Relaxed crystal structures

Ca3CdO4 (Pm-3m), relaxed in r2SCAN:
{"group": "Pm-3m", "cell": {"a": 4.769}, "sites": [["Ca", "3c", 0, 0.5, 0.5], ["Cd", "1a", 0, 0, 0], ["O", "1b", 0.5, 0.5, 0.5], ["O", "3d", 0.5, 0, 0]]}

Ca3CdO4 (R-3m), relaxed in r2SCAN:
{"group": "R-3m", "cell": {"a": 3.387, "c": 32.742}, "sites": [["Cd", "3a", 0, 0, 0], ["Ca", "3b", 0, 0, 0.5], ["Ca", "6c", 0, 0, 0.2513], ["O", "6c", 0, 0, 0.1244], ["O", "6c", 0, 0, 0.3747]]}

MgZn3O4 (Pm-3m), relaxed in r2SCAN:
{"group": "Pm-3m", "cell": {"a": 4.254}, "sites": [["Zn", "3c", 0, 0.5, 0.5], ["Mg", "1a", 0, 0, 0], ["O", "1b", 0.5, 0.5, 0.5], ["O", "3d", 0.5, 0, 0]]}

Hf3CO4 (Cmcm), relaxed in r2SCAN:
{"group": "Cmcm", "cell": {"a": 4.008, "b": 10.395, "c": 10.805}, "sites": [["Hf", "4c", 0, 0.1832, 0.25], ["Hf", "8f", 0, 0.1417, 0.5736], ["C", "4c", 0, 0.765, 0.25], ["O", "8f", 0, 0.0477, 0.1132], ["O", "8f", 0, 0.3045, 0.0613]]}

Sc3O4F (Cmcm), relaxed in r2SCAN:
{"group": "Cmcm", "cell": {"a": 3.886, "b": 10.491, "c": 10.632}, "sites": [["Sc", "4c", 0, 0.1745, 0.25], ["Sc", "8f", 0, 0.1374, 0.5497], ["F", "4c", 0, 0.7457, 0.25], ["O", "8f", 0, 0.0429, 0.1157], ["O", "8f", 0, 0.2978, 0.0824]]}

Ca3CdO4 (I4/mmm), relaxed in r2SCAN:
{"group": "I4/mmm", "cell": {"a": 4.773, "c": 9.517}, "sites": [["Cd", "2a", 0, 0, 0], ["Ca", "2b", 0, 0, 0.5], ["Ca", "4d", 0, 0.5, 0.25], ["O", "4c", 0, 0.5, 0], ["O", "4e", 0, 0, 0.2516]]}
